Relaxed structures from a DFT study of gaseous IrS2; name: iridium disulfide

They can include metastable forms and fragments. An ion may have rearranged or come apart. Learned potentials proposed many of the starting structures.

The neutral form of IrS2 (1 Ir and 2 S atoms, doublet), relaxed in ωB97X-D3(BJ):
3
pbc="F F F"
Ir 0.274 0.552 0.229
S -1.638 0.1 0.78
S 1.364 -0.652 -1.009

The cation of IrS2 (1 Ir and 2 S atoms, charge +1, singlet), relaxed in ωB97X-D3(BJ):
3
pbc="F F F"
Ir 0.54 1.112 0.446
S -1.082 -0.352 0.247
S 0.542 -0.76 -0.693

The anion of IrS2 (1 Ir and 2 S atoms, charge -1, singlet), relaxed in ωB97X-D3(BJ):
3
pbc="F F F"
Ir 0.108 0.225 0.099
S -1.782 0.286 0.939
S 1.674 -0.511 -1.037
